Relaxed surfaces of W7Tc2Mo4Pb (P4/nmm)

Miller indices refer to the conventional cell with roughly a = 3.1 Å, c = 93.0 Å. A slab's termination, or an adsorbate's site, needn't be the most stable one. Unless it was free, the lattice is the bulk crystal's, which may come from another functional.

A (001) slab (16 Mo, 4 Pb, 8 Tc and 28 W atoms), relaxed in r2SCAN+rVV10 with the first 51 atoms held:
56
Lattice="3.1472 0 0 0 3.1472 0 0 0 104.3807" pbc="T T F"
Pb 0.787 0.787 13.124
Tc 2.36 2.36 15.194
Mo 0.787 0.787 16.537
Mo 2.36 2.36 18.189
Mo 0.787 0.787 19.664
Tc 2.36 2.36 21.299
Mo 0.787 0.787 22.808
Mo 2.36 2.36 24.392
Mo 0.787 0.787 25.896
Tc 2.36 2.36 27.486
Mo 0.787 0.787 29.035
Mo 2.36 2.36 30.586
W 0.787 0.787 32.123
Tc 2.36 2.36 33.702
W 0.787 0.787 35.268
W 2.36 2.36 36.829
W 0.787 0.787 38.419
W 2.36 2.36 40.006
W 0.787 0.787 41.585
W 2.36 2.36 43.178
W 0.787 0.787 44.757
W 2.36 2.36 46.349
W 0.787 0.787 47.929
W 2.36 2.36 49.519
W 0.787 0.787 51.101
W 2.36 2.36 52.69
W 0.787 0.787 54.273
W 2.36 2.36 55.862
W 0.787 0.787 57.444
W 2.36 2.36 59.033
W 0.787 0.787 60.615
W 2.36 2.36 62.205
W 0.787 0.787 63.786
W 2.36 2.36 65.377
W 0.787 0.787 66.957
W 2.36 2.36 68.55
W 0.787 0.787 70.128
W 2.36 2.36 71.716
W 0.787 0.787 73.305
W 2.36 2.36 74.867
Tc 0.787 0.787 76.432
W 2.36 2.36 78.012
Mo 0.787 0.787 79.549
Mo 2.36 2.36 81.1
Tc 0.787 0.787 82.649
Mo 2.36 2.36 84.239
Mo 0.787 0.787 85.743
Mo 2.36 2.36 87.326
Tc 0.787 0.787 88.836
Mo 2.36 2.36 90.47
Mo 0.787 0.787 91.945
Pb 0.787 0.787 7.346
Pb 2.36 2.36 10.049
Mo 2.36 2.36 93.601
Tc 0.787 0.787 94.919
Pb 2.36 2.36 97.067
